Relaxed structures: Fm-3m Au(111) on Pm-3m ScAl3(111)

4 cells of Au(111) on 1 of ScAl3(111), with [1-10] along [10-1]; the film is strained by −0.8% and −0.8% in the plane and +1.1% along its normal. The learned potential PET-MAD placed the film on the substrate, for up to three pairs of terminations. DFT then relaxed up to 6 Å on each side of the interface, with the rest of the substrate held and the rest of the film rigid, and the same atoms of each slab alone.

The interface (Al15Au20Sc5), relaxed in r2SCAN+rVV10:
40
Lattice="5.7692 0 0 -2.8846 4.9963 0 0 0 34.56" pbc="T T F"
Al 1.458 0.847 6.602
Al 4.307 0.847 6.604
Al 2.882 3.308 6.603
Sc -0.005 3.335 6.689
Al 2.882 0.013 9.003
Al 1.451 2.494 9.005
Al 4.314 2.494 9.004
Sc 5.766 0.001 9.067
Al 0 1.665 11.384
Sc 2.885 1.665 11.384
Al -1.442 4.164 11.384
Al 1.442 4.164 11.384
Al 1.457 0.833 13.746
Al 4.329 0.832 13.739
Al 2.891 3.318 13.746
Sc 0.008 3.326 13.757
Sc -2.883 4.995 16.015
Al -1.418 2.502 16.122
Al 1.423 2.509 16.143
Al 0.008 4.972 16.122
Au 2.906 1.653 18.163
Au 0.02 1.65 18.326
Au -1.427 4.154 18.305
Au 1.464 4.153 18.325
Au 1.443 0.836 20.715
Au 4.314 0.837 20.712
Au -0.008 3.332 20.749
Au 2.879 3.324 20.715
Au 2.848 0.016 23.107
Au 5.732 0.016 23.107
Au 1.405 2.514 23.107
Au 4.29 2.514 23.107
Au -0.037 1.677 25.508
Au 2.848 1.677 25.508
Au -1.479 4.175 25.508
Au 1.406 4.175 25.508
Au 1.407 0.846 27.969
Au 4.292 0.846 27.969
Au -0.035 3.344 27.969
Au 2.849 3.344 27.969

The strained slab of Fm-3m Au(111) alone (Au20), relaxed in r2SCAN+rVV10:
20
Lattice="5.7692 0 0 -2.8846 4.9963 0 0 0 23.04" pbc="T T F"
Au -0.057 1.698 6.744
Au 2.827 1.698 6.744
Au -1.5 4.196 6.744
Au 1.385 4.196 6.744
Au 1.407 0.847 9.153
Au 4.292 0.847 9.153
Au -0.035 3.345 9.153
Au 2.849 3.345 9.153
Au 2.865 0 11.523
Au 5.75 0 11.523
Au 1.423 2.498 11.523
Au 4.307 2.498 11.523
Au -0.02 1.661 13.924
Au 2.865 1.661 13.924
Au -1.462 4.159 13.924
Au 1.423 4.159 13.924
Au 1.424 0.829 16.385
Au 4.309 0.829 16.385
Au -0.018 3.327 16.385
Au 2.867 3.327 16.385
